Relaxed structures: Zr2Ti3Ir

In Zr2Ti3Ir, one Ti atom in 12 was replaced by V, Hf or W. All runs used one cell of 24 atoms, in which the atoms and the lattice relaxed.

Zr2Ti3Ir (R-3m), relaxed in PBEsol:
{"group": "R-3m", "cell": {"a": 5.517, "c": 12.124}, "sites": [["Ir", "3a", 0, 0, 0], ["Ti", "9d", 0, 0.5, 0.5], ["Zr", "6c", 0, 0, 0.3751]]}

Zr2Ti3Ir (R-3m), relaxed in HSE06:
{"group": "R-3m", "cell": {"a": 5.589, "c": 12.119}, "sites": [["Ir", "3a", 0, 0, 0], ["Ti", "9d", 0, 0.5, 0.5], ["Zr", "6c", 0, 0, 0.3757]]}

V substituting for Ti in Zr2Ti3Ir (R-3m), 1 in 12, relaxed in r2SCAN:
{"group": "C2/m", "cell": {"a": 10.365, "b": 11.151, "c": 7.581, "beta": 95.8}, "sites": [["Ir", "4h", 0, 0.2513, 0.5], ["Ir", "4i", 0.2473, 0.5, 0.0031], ["Ti", "2a", 0, 0, 0], ["Ti", "4f", 0.25, 0.25, 0.5], ["Ti", "8j", 0.1224, 0.3756, 0.7537], ["Ti", "8j", 0.124, 0.1251, 0.7496], ["V", "2b", 0, 0.5, 0], ["Zr", "4i", 0.125, 0.5, 0.3722], ["Zr", "4i", 0.1262, 0, 0.3736], ["Zr", "8j", 0.1248, 0.2511, 0.1236]]}

V substituting for Ti in Zr2Ti3Ir (R-3m), 1 in 12, relaxed in PBEsol:
{"group": "C2/m", "cell": {"a": 10.283, "b": 11.003, "c": 7.502, "beta": 95.31}, "sites": [["Ir", "4h", 0, 0.2511, 0.5], ["Ir", "4i", 0.2477, 0.5, 0.0027], ["Ti", "2a", 0, 0, 0], ["Ti", "4f", 0.25, 0.25, 0.5], ["Ti", "8j", 0.1222, 0.3756, 0.7536], ["Ti", "8j", 0.1242, 0.125, 0.7498], ["V", "2b", 0, 0.5, 0], ["Zr", "4i", 0.1246, 0.5, 0.3719], ["Zr", "4i", 0.1259, 0, 0.3733], ["Zr", "8j", 0.125, 0.251, 0.1239]]}

V substituting for Ti in Zr2Ti3Ir (R-3m), 1 in 12, relaxed in HSE06:
{"group": "C2/m", "cell": {"a": 10.326, "b": 11.154, "c": 7.562, "beta": 96.08}, "sites": [["Ir", "4h", 0, 0.2516, 0.5], ["Ir", "4i", 0.2466, 0.5, 0.0036], ["Ti", "2a", 0, 0, 0], ["Ti", "4f", 0.25, 0.25, 0.5], ["Ti", "8j", 0.122, 0.3754, 0.7541], ["Ti", "8j", 0.1238, 0.125, 0.7493], ["V", "2b", 0, 0.5, 0], ["Zr", "4i", 0.1259, 0.5, 0.3728], ["Zr", "4i", 0.1267, 0, 0.3736], ["Zr", "8j", 0.1249, 0.251, 0.1235]]}

Hf substituting for Ti in Zr2Ti3Ir (R-3m), 1 in 12, relaxed in r2SCAN:
{"group": "C2/m", "cell": {"a": 10.425, "b": 11.212, "c": 7.672, "beta": 96.55}, "sites": [["Hf", "2b", 0, 0.5, 0], ["Ir", "4h", 0, 0.2485, 0.5], ["Ir", "4i", 0.2456, 0, 0.0032], ["Ti", "2a", 0, 0, 0], ["Ti", "4f", 0.25, 0.25, 0.5], ["Ti", "8j", 0.1257, 0.1249, 0.7496], ["Ti", "8j", 0.1267, 0.3739, 0.7453], ["Zr", "4i", 0.1246, 0, 0.3766], ["Zr", "4i", 0.126, 0.5, 0.379], ["Zr", "8j", 0.1245, 0.2481, 0.1254]]}

Hf substituting for Ti in Zr2Ti3Ir (R-3m), 1 in 12, relaxed in PBEsol:
{"group": "C2/m", "cell": {"a": 10.35, "b": 11.06, "c": 7.585, "beta": 96.08}, "sites": [["Hf", "2b", 0, 0.5, 0], ["Ir", "4h", 0, 0.2487, 0.5], ["Ir", "4i", 0.2455, 0, 0.003], ["Ti", "2a", 0, 0, 0], ["Ti", "4f", 0.25, 0.25, 0.5], ["Ti", "8j", 0.1255, 0.125, 0.7496], ["Ti", "8j", 0.1271, 0.374, 0.7453], ["Zr", "4i", 0.1241, 0, 0.3762], ["Zr", "4i", 0.1257, 0.5, 0.3784], ["Zr", "8j", 0.1249, 0.2483, 0.1259]]}

Hf substituting for Ti in Zr2Ti3Ir (R-3m), 1 in 12, relaxed in HSE06:
{"group": "C2/m", "cell": {"a": 10.39, "b": 11.207, "c": 7.666, "beta": 96.75}, "sites": [["Hf", "2b", 0, 0.5, 0], ["Ir", "4h", 0, 0.2482, 0.5], ["Ir", "4i", 0.2452, 0, 0.0037], ["Ti", "2a", 0, 0, 0], ["Ti", "4f", 0.25, 0.25, 0.5], ["Ti", "8j", 0.1264, 0.1249, 0.7496], ["Ti", "8j", 0.1269, 0.3736, 0.7448], ["Zr", "4i", 0.1246, 0, 0.3768], ["Zr", "4i", 0.126, 0.5, 0.3797], ["Zr", "8j", 0.1241, 0.2476, 0.1252]]}

W substituting for Ti in Zr2Ti3Ir (R-3m), 1 in 12, relaxed in r2SCAN:
{"group": "C2/m", "cell": {"a": 10.443, "b": 11.144, "c": 7.571, "beta": 95.45}, "sites": [["Ir", "4h", 0, 0.2511, 0.5], ["Ir", "4i", 0.249, 0, 0.9973], ["Ti", "2a", 0, 0, 0], ["Ti", "4f", 0.25, 0.25, 0.5], ["Ti", "8j", 0.1222, 0.3747, 0.7522], ["Ti", "8j", 0.1237, 0.1252, 0.7491], ["W", "2b", 0, 0.5, 0], ["Zr", "4i", 0.125, 0.5, 0.372], ["Zr", "4i", 0.1259, 0, 0.3728], ["Zr", "8j", 0.1248, 0.2505, 0.1237]]}

W substituting for Ti in Zr2Ti3Ir (R-3m), 1 in 12, relaxed in PBEsol:
{"group": "C2/m", "cell": {"a": 10.365, "b": 10.992, "c": 7.498, "beta": 94.97}, "sites": [["Ir", "4h", 0, 0.2509, 0.5], ["Ir", "4i", 0.2483, 0, 0.9978], ["Ti", "2a", 0, 0, 0], ["Ti", "4f", 0.25, 0.25, 0.5], ["Ti", "8j", 0.1225, 0.3748, 0.7519], ["Ti", "8j", 0.1238, 0.1252, 0.749], ["W", "2b", 0, 0.5, 0], ["Zr", "4i", 0.1248, 0.5, 0.3718], ["Zr", "4i", 0.1255, 0, 0.3727], ["Zr", "8j", 0.1249, 0.2505, 0.1239]]}

W substituting for Ti in Zr2Ti3Ir (R-3m), 1 in 12, relaxed in HSE06:
{"group": "C2/m", "cell": {"a": 10.409, "b": 11.144, "c": 7.552, "beta": 95.72}, "sites": [["Ir", "4h", 0, 0.251, 0.5], ["Ir", "4i", 0.2493, 0, 0.9975], ["Ti", "2a", 0, 0, 0], ["Ti", "4f", 0.25, 0.25, 0.5], ["Ti", "8j", 0.1221, 0.3743, 0.7521], ["Ti", "8j", 0.124, 0.1252, 0.7494], ["W", "2b", 0, 0.5, 0], ["Zr", "4i", 0.1253, 0.5, 0.3723], ["Zr", "4i", 0.1263, 0, 0.3732], ["Zr", "8j", 0.1246, 0.2502, 0.1237]]}
